Relaxed point defects in BaSr3Sn4O12 (Pm)

Each is one defect in a periodic cell, named by the atoms that it adds and removes. Nearby atoms may have rearranged, and its site needn't be the most stable one. Unless it was free, the lattice is the bulk crystal's, which may come from another functional.

One interstitial Sn atom (Ba4O48Sn17Sr12, charge +4), loosely relaxed in r2SCAN:
81
Lattice="-5.7654 -8.1248 5.7398 5.7654 -8.1248 -5.7398 0.0062 0 11.514" pbc="T T T"
Sr 2.776 -12.194 -2.76
Sr 3.034 -8.043 -2.824
O 5.653 -8.066 -2.73
O 4.166 -10.285 -1.667
O 2.941 -8.075 -0.315
O 2.755 -12.193 -0.188
Sn 2.86 -10.097 -0.111
Ba 0.061 -8.178 0.019
Sn 2.827 -6.066 -0.035
O 2.746 -4.068 0.303
O -1.239 -6.121 1.235
O -1.237 -2.015 1.234
O -1.256 -14.024 1.291
O -1.255 -10.361 1.289
O 1.707 -9.947 1.615
O 1.58 -6.34 1.555
O 0.142 -4.068 2.69
Sn 0.03 -14.181 2.842
O 0.728 -12.193 2.769
Sn 0.031 -10.205 2.842
Sn 0.02 -6.112 2.845
Sn 0.02 -2.024 2.845
Sr -2.731 -8.216 2.917
Sr 2.917 -8.047 2.858
Sr 2.778 -4.068 2.891
O -0.112 -8.195 3.009
O 5.428 -8.209 3.101
O -1.599 -13.884 4.121
O -1.598 -10.502 4.121
O -1.597 -5.976 4.076
O 3.761 -10.746 4.153
Sn 2.16 -12.194 4.295
O 1.335 -6.031 4.402
O 1.333 -2.106 4.404
O 1.157 -13.951 4.684
O 1.158 -10.436 4.684
O -2.823 -8.187 5.426
O 3.032 -8.098 5.446
Sr 0.067 -4.069 5.465
Sn -2.905 -6.164 5.63
Sn -2.937 -10.195 5.706
Ba 0.012 -8.117 5.75
Sn 2.9 -6.055 5.746
Ba -5.705 -8.083 5.76
Ba 0.012 -0.019 5.75
Sr -0.453 -12.193 5.948
Sn 2.873 -10.018 5.956
O 2.59 -4.068 5.963
O 2.589 -12.192 6.246
O -1.247 -6.075 6.922
O -1.247 -2.062 6.922
O -1.365 -14.283 7.07
O -1.363 -10.103 7.069
O -4.184 -9.921 7.296
O 1.677 -6.392 7.365
O -4.059 -6.314 7.355
O 1.612 -9.725 7.47
Sr -2.283 -4.068 7.727
O 0.144 -4.068 8.222
O 0.179 -12.193 8.383
Sn 0.051 -6.096 8.547
Sr 2.771 -4.068 8.539
Sn 0.051 -2.039 8.547
Sn -0.033 -14.248 8.625
Sn -0.033 -10.138 8.626
Sr -2.848 -8.214 8.598
O -0.337 -8.051 8.841
O -1.57 -13.91 9.933
O -1.572 -10.476 9.932
O -2.003 -5.515 9.893
O 1.255 -14.161 10.193
O 1.253 -10.227 10.195
O 1.188 -5.886 10.207
O 1.188 -2.25 10.207
O -2.734 -8.163 11.186
Sr -0.019 -12.194 11.339
Sn -2.866 -10.206 11.485
Sr -0.046 -4.068 11.564
Sn -2.894 -6.242 11.694
O -4.087 -9.869 13.107
O -4.153 -6.536 13.209

One interstitial Sn atom (Ba4O48Sn17Sr12, charge +2), loosely relaxed in r2SCAN:
81
Lattice="-5.7654 -8.1248 5.7398 5.7654 -8.1248 -5.7398 0.0062 0 11.514" pbc="T T T"
O 5.486 -8.148 -2.812
Sr 2.891 -8.159 -2.748
O 4.085 -5.963 -1.597
O 2.98 -8.143 -0.147
O 2.695 -12.193 -0.019
Sn 2.864 -10.151 -0.039
Ba 0.019 -8.143 0.018
Sn 2.835 -6.106 0.014
O 2.726 -4.068 0.21
O 1.61 -10.008 1.643
O 1.6 -6.36 1.612
Sn -0.095 -14.274 2.839
Sn -0.096 -10.112 2.839
Sn -0.003 -6.084 2.84
O 0.273 -4.068 2.766
Sn -0.003 -2.053 2.839
O -0.281 -8.114 2.927
Sr 2.951 -8.121 2.869
Sr 2.836 -4.068 2.856
O -0.108 -12.193 2.981
Sr -2.875 -8.102 2.992
O 5.512 -8.12 3.016
Sn 1.845 -12.193 3.889
O -1.682 -10.299 4.141
O -1.599 -5.872 4.119
O -1.599 -2.262 4.118
O 1.305 -6.091 4.426
O 1.304 -2.046 4.427
O 1.138 -14.111 4.567
O 1.137 -10.276 4.567
Sr 0.093 -4.069 5.448
O 3.036 -8.132 5.465
O -2.786 -8.118 5.591
Sn -2.902 -6.11 5.7
Sn 2.88 -6.085 5.741
Sn -2.93 -10.154 5.754
Sn 2.907 -10.123 5.802
Ba -5.746 -8.119 5.758
Ba 0.029 -8.138 5.764
Sr -0.393 -12.194 5.912
O 2.579 -4.068 5.931
O 2.475 -12.193 5.975
O -1.195 -6.095 6.944
O -1.194 -2.042 6.944
O -1.351 -14.18 7.08
O -1.35 -10.205 7.078
O -4.163 -9.9 7.353
O 1.642 -9.861 7.388
O 1.688 -6.424 7.387
O -4.155 -6.252 7.382
Sr -1.936 -4.069 7.826
O 0.235 -12.192 8.413
O 0.364 -4.069 8.429
Sn 0.003 -14.213 8.623
Sr 2.826 -12.193 8.615
Sn 0.003 -10.171 8.624
Sr -2.815 -8.139 8.611
Sn 0.086 -6.141 8.623
Sn 0.086 -1.997 8.624
O -0.255 -8.141 8.755
O -1.566 -13.912 9.93
O -1.567 -10.473 9.928
O -1.597 -5.804 9.883
O -1.597 -2.333 9.883
O 1.296 -14.208 10.195
O 1.297 -10.177 10.195
O 1.266 -6.073 10.251
O 1.264 -2.065 10.253
O -2.73 -8.13 11.207
Sr -0.021 -12.192 11.393
Sr -0.007 -4.068 11.415
Sn -2.886 -10.176 11.48
Ba -5.736 -8.122 11.506
Sn -2.859 -6.138 11.543
O -1.282 -14.061 12.747
O -1.282 -10.326 12.747
O -1.276 -5.917 12.765
O -1.275 -2.218 12.765
O -4.077 -9.839 13.128
O -4.124 -6.399 13.128
Sr -2.866 -12.193 14.28

One interstitial Sn atom (Ba4O48Sn17Sr12, charge +3, atomic moments summing to 0.9 μB), loosely relaxed in r2SCAN:
81
Lattice="-5.7654 -8.1248 5.7398 5.7654 -8.1248 -5.7398 0.0062 0 11.514" pbc="T T T"
Sr 2.921 -8.114 -2.774
O 5.545 -8.113 -2.779
O 4.164 -10.341 -1.648
O 4.124 -5.853 -1.588
O 2.961 -8.117 -0.216
O 2.723 -12.193 -0.115
Sn 2.866 -10.133 -0.074
Ba 0.043 -8.166 0.02
Sn 2.824 -6.092 0.002
O 2.722 -4.068 0.274
O -1.246 -5.992 1.241
O -1.247 -2.144 1.241
O 1.66 -10.045 1.648
O 1.594 -6.37 1.597
O 0.231 -4.068 2.741
Sn -0.062 -14.247 2.836
Sn -0.063 -10.138 2.835
Sn 0.01 -6.094 2.847
Sn 0.01 -2.041 2.847
O 0.185 -12.193 2.908
Sr 2.936 -8.099 2.87
Sr 2.818 -4.068 2.883
Sr -2.845 -8.148 2.965
O -0.22 -8.147 2.96
O 5.48 -8.15 3.049
Sn 1.942 -12.193 4.083
O 4.038 -10.561 4.126
O -1.601 -5.921 4.092
O -1.641 -10.408 4.153
O 1.317 -6.077 4.42
O 1.316 -2.059 4.42
O 1.185 -14.055 4.584
O 1.185 -10.331 4.584
O -2.805 -8.144 5.523
O 3.048 -8.111 5.462
Sr 0.091 -4.068 5.471
Sn -2.941 -10.169 5.742
Sn -2.899 -6.129 5.667
Sn 2.883 -6.074 5.748
Ba -5.724 -8.096 5.759
Ba 0.025 -8.132 5.765
Sr -0.443 -12.192 5.919
Sn 2.918 -10.07 5.861
O 2.578 -4.068 5.935
O 2.541 -12.193 6.042
O -1.222 -6.092 6.93
O -1.222 -2.046 6.93
O -1.354 -14.218 7.076
O -1.355 -10.167 7.076
O -4.172 -9.89 7.336
O 1.637 -9.82 7.407
O 1.667 -6.406 7.383
O -4.106 -6.217 7.387
Sr -2.077 -4.068 7.766
O 0.266 -4.069 8.313
O 0.222 -12.193 8.392
Sr 2.822 -4.068 8.533
Sn -0.011 -14.224 8.625
Sn -0.011 -10.161 8.625
Sr -2.83 -8.161 8.611
Sn 0.042 -6.117 8.609
Sn 0.042 -2.02 8.61
Sr 2.811 -12.193 8.672
O -0.284 -8.111 8.79
O -1.563 -13.908 9.939
O -1.563 -10.478 9.938
O -1.728 -5.701 9.866
O 1.284 -14.197 10.189
O 1.284 -10.189 10.189
O 1.235 -5.989 10.234
O 1.235 -2.148 10.234
O -2.718 -8.15 11.202
Sr -0.018 -12.192 11.376
Sn -2.883 -10.188 11.487
Ba -5.741 -8.129 11.506
Sr -0.018 -4.068 11.483
Sn -2.848 -6.191 11.601
O -1.284 -14.043 12.775
O -1.285 -10.342 12.775
O -4.099 -9.856 13.123
O -4.129 -6.44 13.147

O in place of one Ba atom (Ba3O49Sn16Sr12, charge -2), loosely relaxed in r2SCAN:
80
Lattice="-5.7654 -8.1248 5.7398 5.7654 -8.1248 -5.7398 0.0062 0 11.514" pbc="T T T"
Sr 2.905 -8.132 -2.826
O 5.433 -8.11 -2.794
O 3.082 -8.124 -0.089
O 2.565 -12.195 0.049
Sn 2.894 -10.18 -0.019
Ba 0.023 -8.127 0.018
Sn 2.894 -6.066 -0.023
O 2.558 -4.055 0.063
O -1.315 -13.558 1.385
O 1.607 -9.916 1.567
O 1.587 -6.326 1.553
Sn 0.007 -14.203 2.787
O 5.333 -8.138 2.825
Sn 0 -2.013 2.779
O 0.402 -12.184 2.944
Sn 0.012 -10.196 2.857
O -0.284 -8.124 2.892
Sr 2.853 -8.097 2.879
Sn 0.02 -6.067 2.87
O 0.343 -4.059 2.876
Sr -2.922 -8.136 3.023
O -1.547 -13.951 4.18
O -1.571 -10.406 4.167
O -1.529 -5.832 4.196
O -1.552 -2.288 4.164
O 1.333 -10.092 4.408
O 1.426 -6.204 4.4
O 1.327 -1.877 4.397
O 2.869 -8.38 5.341
Sr -0.059 -12.214 5.6
Sr -0.04 -4.047 5.607
Sn 2.921 -10.348 5.737
Sn -2.92 -10.131 5.739
O -2.573 -8.126 5.651
Sn -2.916 -6.122 5.738
Ba 0.071 -8.131 5.77
Sn 2.988 -5.94 5.787
O 2.44 -12.278 5.935
O 2.45 -3.997 5.892
O 3.868 -7.731 6.244
O -1.287 -10.422 7.012
O -1.293 -5.832 7.021
O -1.33 -13.971 7.065
O -1.315 -2.298 7.05
O 1.648 -9.901 7.343
O 1.636 -6.389 7.309
O -4.066 -9.985 7.406
O -4.068 -6.265 7.397
Sr -2.889 -12.151 8.49
Sr -2.869 -4.12 8.466
O 0.363 -4.063 8.546
O 0.354 -12.205 8.57
Sn 0.018 -10.186 8.573
O -0.339 -8.129 8.633
Sn 0.022 -6.074 8.572
Sn -0.005 -14.248 8.655
Sr -2.929 -8.122 8.695
Sn -0.011 -2.023 8.657
O -1.557 -13.785 9.916
O -1.545 -10.452 9.928
O -1.533 -5.813 9.942
O -1.544 -2.542 9.929
O -4.424 -6.27 10.136
O 1.352 -6.222 10.14
O 1.337 -10.034 10.158
Sr 0.038 -12.154 11.336
O -2.614 -8.134 11.329
Sr 0.026 -4.075 11.372
Sn -2.891 -10.155 11.492
Ba -5.759 -8.126 11.52
Sn -2.891 -6.115 11.497
O -1.282 -10.372 12.786
O -1.3 -5.865 12.806
O -1.346 -2.467 12.836
O -4.157 -9.842 13.097
O -4.167 -6.44 13.091
Sr -2.89 -12.127 14.333
Sr -2.881 -4.106 14.329
O -4.35 -6.192 15.839
O -4.38 -10.063 15.862

O in place of one Ba atom (Ba3O49Sn16Sr12, charge -4), loosely relaxed in r2SCAN:
80
Lattice="-5.7654 -8.1248 5.7398 5.7654 -8.1248 -5.7398 0.0062 0 11.514" pbc="T T T"
O 4.653 -8.123 -3.784
O 4.172 -10.249 -1.652
O 4.17 -5.996 -1.653
O 2.608 -12.185 0.028
Sn 2.917 -10.183 -0.022
O 3.063 -8.124 -0.003
Sn 2.916 -6.064 -0.021
O 2.602 -4.063 0.036
O 1.619 -9.948 1.57
O 1.622 -6.304 1.574
Sn -0.07 -14.558 2.658
O 0.145 -12.203 2.75
Sn -0.07 -1.687 2.659
Sn -0.015 -10.197 2.819
O 5.378 -8.124 2.814
Sn -0.014 -6.054 2.819
O 0.145 -4.048 2.756
Sr 2.664 -12.263 2.864
O -0.282 -8.126 2.887
Sr 2.887 -8.127 2.867
Sr 2.664 -3.984 2.865
Sr -2.955 -8.124 3.044
O -1.611 -10.373 4.124
O -1.614 -5.882 4.12
O 1.288 -13.967 4.425
O 1.318 -10.185 4.392
O 1.313 -6.067 4.396
O 1.287 -2.276 4.425
O 2.91 -8.125 5.326
Sr -0.007 -12.195 5.526
Sr -0.007 -4.051 5.522
Sn -2.927 -10.146 5.713
Sn 2.985 -10.124 5.725
O -2.569 -8.125 5.671
Ba 0.103 -8.125 5.736
Sn -2.926 -6.103 5.712
Sn 2.984 -6.125 5.723
O 2.57 -12.162 5.921
O 2.569 -4.086 5.916
O -1.237 -13.983 6.973
O -1.256 -10.339 6.979
O -1.254 -5.91 6.976
O -1.24 -2.264 6.977
O 1.656 -9.869 7.323
O 1.658 -6.378 7.325
O -4.06 -10.045 7.374
O -4.06 -6.2 7.372
Sr -2.744 -8.124 8.52
Sn 0.006 -14.221 8.631
O 0.432 -12.203 8.553
Sn 0.031 -10.219 8.563
Sn 0.031 -6.029 8.563
O 0.433 -4.044 8.553
Sn 0.007 -2.027 8.631
O -0.194 -8.124 8.658
Sr 2.639 -8.123 8.862
O -4.973 -8.122 9.181
O -1.614 -13.832 9.818
O -1.61 -2.418 9.822
O -1.548 -10.443 9.877
O -1.549 -5.804 9.874
O 1.33 -14.356 10.157
O 1.319 -10.044 10.183
O 1.317 -6.203 10.185
O 1.331 -1.89 10.158
O -2.696 -8.124 11.221
Sr 0.02 -12.186 11.376
Sn -2.928 -10.186 11.439
Sn -2.928 -6.062 11.44
Sr 0.017 -4.062 11.375
Ba -5.698 -8.123 11.545
Ba -0.02 -8.125 11.524
O -1.287 -13.725 12.717
O -1.297 -10.296 12.717
O -1.294 -5.953 12.714
O -1.288 -2.525 12.722
O -4.12 -9.839 13.106
O -4.119 -6.41 13.106
Sr -2.75 -12.222 14.204
Sr -2.75 -4.028 14.208

O in place of one Ba atom (Ba3O49Sn16Sr12, charge -1, atomic moments summing to 0.9 μB), loosely relaxed in r2SCAN:
80
Lattice="-5.7654 -8.1248 5.7398 5.7654 -8.1248 -5.7398 0.0062 0 11.514" pbc="T T T"
O 5.375 -8.111 -2.853
Sr 2.851 -8.137 -2.725
O 2.58 -12.197 0.018
Sn 2.883 -10.184 -0.02
Ba 0.005 -8.121 0.004
O 3.054 -8.123 -0.027
Ba 5.749 -8.13 0.034
Sn 2.88 -6.063 -0.02
O 2.588 -4.05 0.036
O -1.353 -13.566 1.385
O 1.526 -9.96 1.497
O 1.523 -6.28 1.501
Sn -0.012 -14.206 2.793
Sr 2.813 -8.102 2.761
Sn -0.006 -2.016 2.793
Sn 0.014 -10.185 2.868
O -0.294 -8.123 2.868
O 5.316 -8.14 2.858
Sn 0.021 -6.069 2.878
O 0.392 -12.173 3.012
Sr -2.934 -8.138 2.987
O 0.373 -4.068 2.972
O -1.535 -13.972 4.208
O -1.509 -10.385 4.225
O -1.536 -2.271 4.196
O 1.483 -9.94 4.336
O 1.536 -6.371 4.345
O -1.466 -5.844 4.259
O 3.458 -8.48 5.196
Sr -0.116 -12.244 5.645
Sn 2.925 -10.426 5.745
Sn -2.926 -10.124 5.74
O -2.582 -8.124 5.664
Sn -2.922 -6.126 5.739
Sr -0.106 -4.002 5.663
Ba 0.042 -8.127 5.752
Sn 2.95 -5.842 5.767
O 2.375 -3.953 5.824
O 2.359 -12.306 5.922
O 3.694 -7.749 6.314
O -1.304 -10.414 7.032
O -1.385 -13.981 7.118
O -1.325 -5.84 7.053
O -1.379 -2.279 7.104
O 1.649 -9.813 7.255
O 1.633 -6.393 7.268
O -4.093 -10.009 7.386
O -4.114 -6.238 7.367
O 0.364 -12.19 8.535
Sr -2.867 -12.121 8.502
Sr -2.876 -4.141 8.476
O 0.379 -4.069 8.498
Sn 0.025 -10.175 8.558
O -0.324 -8.123 8.616
Sn 0.019 -6.07 8.573
Sn -0.008 -14.249 8.663
Sr -2.943 -8.115 8.686
Sn -0.021 -2.03 8.669
O -1.492 -13.744 9.992
O -1.512 -10.434 9.96
O -1.513 -5.819 9.974
O -1.499 -2.644 9.971
O 1.384 -10.004 10.095
O -4.415 -9.92 10.101
O -4.408 -6.316 10.099
O 1.378 -6.241 10.107
Sr 0.047 -12.121 11.363
O -2.605 -8.126 11.363
Sr 0.05 -4.12 11.403
Sn -2.905 -10.128 11.489
Sn -2.906 -6.123 11.498
O -1.342 -10.395 12.835
O -1.357 -5.839 12.858
O -1.355 -2.519 12.86
O -4.207 -9.837 13.07
O -4.222 -6.454 13.058
Sr -2.885 -12.092 14.366
Sr -2.87 -4.151 14.371
O -4.341 -10.073 15.824
O -4.296 -6.183 15.787

O in place of one Ba atom (Ba3O49Sn16Sr12, charge -3, atomic moments summing to 0.9 μB), loosely relaxed in r2SCAN:
80
Lattice="-5.7654 -8.1248 5.7398 5.7654 -8.1248 -5.7398 0.0062 0 11.514" pbc="T T T"
O 4.831 -8.125 -3.861
O 4.165 -10.266 -1.667
O 4.166 -5.983 -1.668
O 2.582 -12.179 0.015
Sn 2.909 -10.177 -0.026
O 3.082 -8.124 -0.039
Sn 2.909 -6.071 -0.026
O 2.582 -4.069 0.014
O 1.618 -9.931 1.568
O 1.618 -6.317 1.568
Sn -0.031 -14.363 2.691
Sn -0.031 -1.886 2.691
O 0.219 -12.2 2.782
Sr 2.761 -12.23 2.806
Sn -0.008 -10.185 2.82
O 5.365 -8.124 2.797
Sn -0.007 -6.063 2.82
O 0.22 -4.049 2.782
Sr 2.761 -4.018 2.806
O -0.311 -8.124 2.874
Sr 2.866 -8.124 2.932
Sr -2.96 -8.124 3.047
O -1.589 -10.392 4.13
O -1.588 -5.855 4.131
O 1.279 -14.055 4.426
O 1.338 -10.117 4.382
O 1.339 -6.132 4.382
O 1.279 -2.194 4.427
O 2.997 -8.125 5.447
Sr -0.002 -12.19 5.54
Sr -0.002 -4.058 5.54
Sn -2.92 -10.146 5.712
Sn 2.974 -10.143 5.731
O -2.561 -8.124 5.676
Ba 0.1 -8.124 5.744
Sn -2.919 -6.101 5.712
Sn 2.975 -6.106 5.731
O 2.532 -12.167 5.896
O 2.533 -4.081 5.896
O -1.256 -13.958 6.985
O -1.263 -10.382 6.979
O -1.263 -5.866 6.98
O -1.256 -2.289 6.986
O 1.65 -9.873 7.328
O 1.65 -6.375 7.327
O -4.038 -10.05 7.389
O -4.038 -6.198 7.389
Sn 0.005 -14.227 8.633
O 0.403 -12.199 8.569
Sn 0.02 -10.204 8.561
Sr -2.833 -8.124 8.562
O -0.258 -8.124 8.631
Sn 0.02 -6.044 8.561
O 0.404 -4.049 8.57
Sn 0.005 -2.021 8.634
Sr 2.705 -8.124 8.824
O -5.22 -8.125 9.086
O -1.601 -13.839 9.841
O -1.601 -2.41 9.841
O -1.554 -10.448 9.884
O -1.553 -5.801 9.885
O 1.354 -14.348 10.139
O 1.351 -1.895 10.142
O 1.322 -10.015 10.166
O 1.323 -6.233 10.166
O -2.72 -8.124 11.206
Sr 0.011 -12.179 11.343
Sr 0.011 -4.069 11.344
Sn -2.92 -10.19 11.444
Sn -2.921 -6.059 11.444
Ba -5.708 -8.124 11.548
Ba -0.021 -8.124 11.523
O -1.308 -13.699 12.747
O -1.294 -10.326 12.725
O -1.294 -5.923 12.726
O -1.311 -2.552 12.749
O -4.124 -9.85 13.099
O -4.125 -6.399 13.098
Sr -2.813 -12.191 14.227
Sr -2.814 -4.058 14.228

O in place of one Sr atom (Ba4O49Sn16Sr11, charge -2), loosely relaxed in r2SCAN:
80
Lattice="-5.7654 -8.1248 5.7398 5.7654 -8.1248 -5.7398 0.0062 0 11.514" pbc="T T T"
O 5.427 -8.122 -2.861
Sr 2.866 -8.12 -2.823
O 3.922 -5.927 -1.924
Sn 2.836 -6.017 -0.165
O 3.149 -8.08 -0.106
Sn 2.884 -10.143 -0.018
Ba -0.006 -8.132 0.01
O 2.558 -12.172 0.093
O 2.392 -4.054 0.119
O 1.572 -9.879 1.531
O 1.585 -6.36 1.498
O 0.351 -12.172 2.672
Sr 2.851 -12.173 2.815
Sn 0.02 -6.083 2.816
O 0.325 -4.058 2.841
Sn 0.004 -2.032 2.843
Sn -0.031 -14.158 2.876
Sn 0.007 -10.192 2.887
O -0.334 -8.121 2.872
Sr 2.883 -8.088 2.913
O 5.478 -8.12 2.942
Sr -2.879 -8.169 2.998
O -1.631 -10.325 4.102
O -1.518 -5.802 4.186
O -1.528 -2.324 4.196
O 1.454 -9.906 4.277
O 1.406 -6.234 4.341
O -4.328 -6.331 4.418
Sr -0.027 -4.043 5.622
Sn -2.844 -10.221 5.744
Sn 2.85 -10.188 5.73
O -2.612 -8.137 5.682
O 3.129 -8.13 5.66
O 2.697 -12.183 5.848
Ba 0.04 -8.164 5.768
Ba -5.734 -8.136 5.785
Sn -2.85 -6.077 5.758
Sn 2.911 -6.073 5.752
O 2.507 -4.052 5.859
O -1.03 -13.759 6.181
O -1.279 -5.806 7.017
O -1.316 -2.237 7.056
O -1.423 -10.363 7.183
O -4.185 -9.883 7.308
O 1.611 -9.875 7.327
O 1.596 -6.355 7.308
O -4.152 -6.337 7.324
O -1.51 -14.042 7.578
Sr -2.89 -12.148 8.562
Sn 0.024 -10.205 8.584
O -0.347 -8.126 8.607
Sn -0.015 -6.078 8.581
O 0.339 -4.052 8.55
Sn 0.013 -2.032 8.623
Sn 0.132 -14.174 8.719
Sr -2.906 -8.13 8.679
O 0.463 -12.18 8.833
O -1.59 -5.814 9.893
O -1.528 -2.324 9.945
O -1.47 -13.904 10.033
O -1.502 -10.446 9.988
O -4.4 -10.031 10.123
O 1.402 -9.918 10.109
O -4.389 -6.328 10.058
O 1.226 -6.227 10.16
O -2.664 -8.113 11.37
Sr -0.105 -4.062 11.373
Sr 0.013 -12.153 11.461
Sn -2.87 -10.161 11.489
Ba -5.719 -8.105 11.539
Sn -2.941 -6.051 11.47
O -1.242 -13.966 12.728
O -1.322 -10.382 12.819
O -1.315 -5.863 12.788
O -1.33 -2.254 12.82
O -4.154 -9.893 13.077
O -4.115 -6.382 13.132
Sr -2.88 -12.113 14.225
Sr -2.816 -4.049 14.233
O -4.401 -10.025 15.9

O in place of one Sr atom (Ba4O49Sn16Sr11, charge -4), loosely relaxed in r2SCAN:
80
Lattice="-5.7654 -8.1248 5.7398 5.7654 -8.1248 -5.7398 0.0062 0 11.514" pbc="T T T"
O 5.553 -8.143 -2.858
Sr 2.98 -8.191 -2.795
O 4.018 -6.295 -1.69
O 2.683 -12.189 -0.076
Sn 2.86 -10.166 0.04
O 3.066 -8.146 -0.03
Sn 2.917 -6.068 -0.025
O 2.509 -4.065 0.027
Ba 0.037 -8.164 0.117
O -1.283 -13.926 1.311
O -1.281 -10.452 1.309
O 1.62 -9.788 1.597
O 1.614 -6.249 1.597
O 0.881 -12.192 2.065
Sr -2.871 -12.192 2.924
Sr -2.784 -8.061 2.943
O -0.214 -8.107 2.883
O 5.386 -8.117 2.945
Sn 0.009 -6.097 2.871
O 0.287 -4.063 2.862
Sn 0.011 -2.03 2.871
Sn 0.023 -13.855 2.973
Sn 0.022 -10.529 2.974
Sr 2.791 -8.097 2.97
O -0.645 -12.193 3.969
O -1.75 -9.96 4.045
O -1.568 -5.866 4.192
O -1.567 -2.26 4.192
O 1.442 -9.926 4.326
O 1.328 -6.169 4.471
O 1.329 -1.956 4.47
Sr -0.056 -4.062 5.619
Ba -0.007 -16.195 5.744
Sn -2.847 -10.188 5.713
Ba -0.005 -8.184 5.742
O -2.694 -8.108 5.705
O 3.122 -8.113 5.673
Sn 2.846 -10.196 5.756
Sn -2.906 -6.088 5.78
Sn 2.892 -6.056 5.816
O 2.751 -12.188 5.94
Ba -5.726 -8.089 5.853
O 2.457 -4.064 5.996
O -1.268 -5.83 7.047
O -1.269 -2.297 7.049
O -1.41 -10.307 7.144
O -1.418 -14.083 7.153
O -4.148 -10.004 7.338
O -4.143 -6.468 7.337
O 1.601 -9.871 7.357
O 1.629 -6.422 7.409
Sr -2.859 -12.189 8.449
Sr -2.669 -4.062 8.51
Sn -0.009 -14.194 8.592
Sr 2.867 -12.188 8.584
Sn -0.01 -10.185 8.59
Sn 0.021 -6.113 8.641
O 0.303 -4.064 8.597
Sn 0.022 -2.015 8.642
O 0.337 -12.19 8.718
Sr -2.975 -8.157 8.714
O -0.382 -8.137 8.682
O -1.574 -13.897 9.97
O -1.576 -10.48 9.967
O -1.546 -5.811 9.955
O -1.545 -2.317 9.956
O 1.344 -14.349 10.15
O 1.345 -10.028 10.148
O -4.326 -6.326 10.07
O 1.248 -6.182 10.262
O 1.247 -1.948 10.265
Sr 0.005 -12.189 11.328
O -2.643 -8.14 11.416
Sr -0.061 -4.064 11.424
Sn -2.919 -6.056 11.497
Sn -2.872 -10.197 11.556
O -1.333 -5.916 12.84
O -1.333 -2.21 12.84
O -4.137 -9.83 13.149
O -4.165 -6.381 13.097

O in place of one Sr atom (Ba4O49Sn16Sr11, charge -1, atomic moments summing to 0.8 μB), loosely relaxed in r2SCAN:
80
Lattice="-5.7654 -8.1248 5.7398 5.7654 -8.1248 -5.7398 0.0062 0 11.514" pbc="T T T"
O 5.447 -8.131 -2.872
Sr 2.858 -8.14 -2.839
O 4.015 -6.011 -1.723
O 1.445 -9.892 -1.434
Sn 2.798 -6.058 -0.094
O 2.546 -12.193 0.034
Sn 2.879 -10.165 0.002
O 2.42 -4.076 -0.024
O 3.159 -8.087 0.078
Ba -0.006 -0.04 0.052
O 1.521 -9.963 1.514
O 1.739 -6.258 1.657
O 0.299 -12.206 2.684
Sr 2.845 -12.195 2.832
O 5.365 -8.071 2.792
Sn 0.01 -6.094 2.842
Sr 2.813 -3.98 2.843
Sn -0.012 -2.044 2.844
Sn -0.022 -14.189 2.889
Sn -0.008 -10.22 2.906
O -0.264 -8.135 2.863
O 0.265 -4.068 2.862
Sr -2.857 -8.184 2.976
Sr 2.818 -8.182 2.955
O -1.624 -10.296 4.131
O -1.598 -5.868 4.139
O 4.128 -5.852 4.056
O -1.493 -2.277 4.248
O 1.457 -9.962 4.276
O -4.425 -6.349 4.451
O 1.279 -6.205 4.451
Sr -0.027 -4.071 5.638
Sn -2.863 -10.222 5.736
Sn 2.831 -10.204 5.747
O -2.638 -8.146 5.729
O 3.086 -8.133 5.656
Sn 2.883 -6.086 5.732
O 2.789 -12.203 5.832
Ba 0.02 -8.189 5.789
Sn -2.879 -6.092 5.75
O 2.532 -4.069 5.833
O -0.424 -12.848 6.103
O -1.162 -13.697 6.913
O -1.282 -5.816 7.01
O -1.355 -2.331 7.094
O -1.495 -10.394 7.237
O -4.249 -9.96 7.252
O 1.567 -9.908 7.314
O -4.157 -6.328 7.343
O 1.621 -6.337 7.358
Sn 0.011 -10.22 8.597
Sr -2.911 -8.152 8.649
O -0.356 -8.148 8.601
Sn -0.017 -6.095 8.597
O 0.352 -4.066 8.642
Sn -0.002 -2.035 8.611
Sn 0.098 -14.181 8.682
O 0.424 -12.2 8.872
O -1.596 -5.85 9.891
O -1.456 -10.448 10.047
O -1.513 -2.264 9.972
O -4.348 -10.042 10.068
O -4.4 -6.326 10.097
O 1.239 -6.32 10.188
O -2.68 -8.131 11.393
Sr -0.135 -4.05 11.379
Sr 0.017 -12.158 11.499
Sn -2.872 -10.178 11.501
Ba -0.028 -8.18 11.543
Ba -5.709 -8.142 11.503
Sn -2.922 -6.073 11.489
O -1.273 -13.994 12.729
O -1.253 -5.912 12.761
O -1.371 -10.395 12.873
O -1.387 -2.238 12.865
O -4.215 -9.914 13.03
O -4.1 -6.378 13.151
Sr -2.873 -12.171 14.293
Sr -2.841 -4.048 14.273
O -4.382 -9.932 15.84
